Relaxed crystal structures

Ca3Mn2O5 (R-3m), relaxed in HSE06:
{"group": "R-3m", "cell": {"a": 3.297, "c": 39.952}, "sites": [["Ca", "3a", 0, 0, 0], ["Ca", "6c", 0, 0, 0.2019], ["Mn", "6c", 0, 0, 0.3991], ["O", "6c", 0, 0, 0.0968], ["O", "6c", 0, 0, 0.2987], ["O", "3b", 0, 0, 0.5]]}

Ca2TaVO6 (P21/c), relaxed in HSE06:
{"group": "P2_1/n", "cell": {"a": 5.416, "b": 5.552, "c": 7.733, "beta": 89.8}, "sites": [["Ca", "4e", 0.988, 0.0473, 0.2491], ["V", "2c", 0, 0.5, 0], ["Ta", "2b", 0.5, 0, 0], ["O", "4e", 0.0865, 0.4755, 0.2518], ["O", "4e", 0.7029, 0.2884, 0.0464], ["O", "4e", 0.7076, 0.2937, 0.4562]]}

CaPuO4 (C2/m), relaxed in HSE06:
{"group": "C2/m", "cell": {"a": 6.947, "b": 3.782, "c": 6.107, "beta": 111.46}, "sites": [["Ca", "2a", 0, 0, 0], ["Pu", "2d", 0, 0.5, 0.5], ["O", "4i", 0.1368, 0, 0.4163], ["O", "4i", 0.3835, 0, 0.167]]}

CaPuO4 (R-3m), relaxed in PBEsol:
{"group": "R-3m", "cell": {"a": 3.836, "c": 17.308}, "sites": [["Ca", "3a", 0, 0, 0], ["Pu", "3b", 0, 0, 0.5], ["O", "6c", 0, 0, 0.1367], ["O", "6c", 0, 0, 0.3878]]}

Ca3UO4(CO3)2 (P21/c), relaxed in HSE06:
{"group": "P2_1/c", "cell": {"a": 14.61, "b": 4.08, "c": 6.692, "beta": 98.89}, "sites": [["Ca", "2a", 0, 0, 0], ["Ca", "4e", 0.3024, -0.0054, 0.1016], ["U", "2d", 0.5, 0.5, 0], ["C", "4e", 0.1511, 0.0371, 0.6847], ["O", "4e", 0.4661, -0.0095, 0.1599], ["O", "4e", 0.3676, 0.4887, 0.9644], ["O", "4e", 0.1516, 0.2901, 0.5757], ["O", "4e", 0.0729, 0.9122, 0.7096], ["O", "4e", 0.2287, 0.9124, 0.7654]]}

Ca3UO4(CO3)2 (C2/c), relaxed in HSE06:
{"group": "C2/c", "cell": {"a": 30.969, "b": 4.073, "c": 6.697, "beta": 111.19}, "sites": [["Ca", "4c", 0.25, 0.25, 0], ["Ca", "8f", 0.4012, 0.2462, 0.2528], ["U", "4e", 0, 0.2449, 0.25], ["C", "8f", 0.3256, 0.2868, 0.76], ["O", "8f", 0.4831, 0.2493, 0.393], ["O", "8f", 0.4338, 0.7423, 0.1479], ["O", "8f", 0.3257, 0.5394, 0.6505], ["O", "8f", 0.2865, 0.1617, 0.7465], ["O", "8f", 0.3644, 0.163, 0.8797]]}

Ca3USi2O10 (C2/m), relaxed in HSE06:
{"group": "C2/m", "cell": {"a": 6.764, "b": 11.737, "c": 15.831, "beta": 97.97}, "sites": [["Ca", "2a", 0, 0, 0], ["Ca", "4g", 0, 0.3276, 0], ["Ca", "4i", 0.1035, 0, 0.3165], ["Ca", "8j", 0.1089, 0.3316, 0.3163], ["U", "2d", 0, 0.5, 0.5], ["U", "4h", 0, 0.1667, 0.5], ["Si", "4i", 0.648, 0, 0.1562], ["Si", "8j", 0.258, 0.1301, 0.1591], ["O", "4i", 0.1621, 0, 0.1586], ["O", "8j", 0.5009, 0.1129, 0.1575], ["O", "4i", 0.7153, 0, 0.0635], ["O", "8j", 0.1745, 0.1819, 0.0687], ["O", "4i", 0.7823, 0, 0.247], ["O", "8j", 0.2395, 0.1803, 0.2509], ["O", "4i", 0.4609, 0, 0.3758], ["O", "8j", 0.4604, 0.3337, 0.3783], ["O", "4i", 0.1576, 0, 0.4676], ["O", "8j", 0.1556, 0.3337, 0.4675]]}
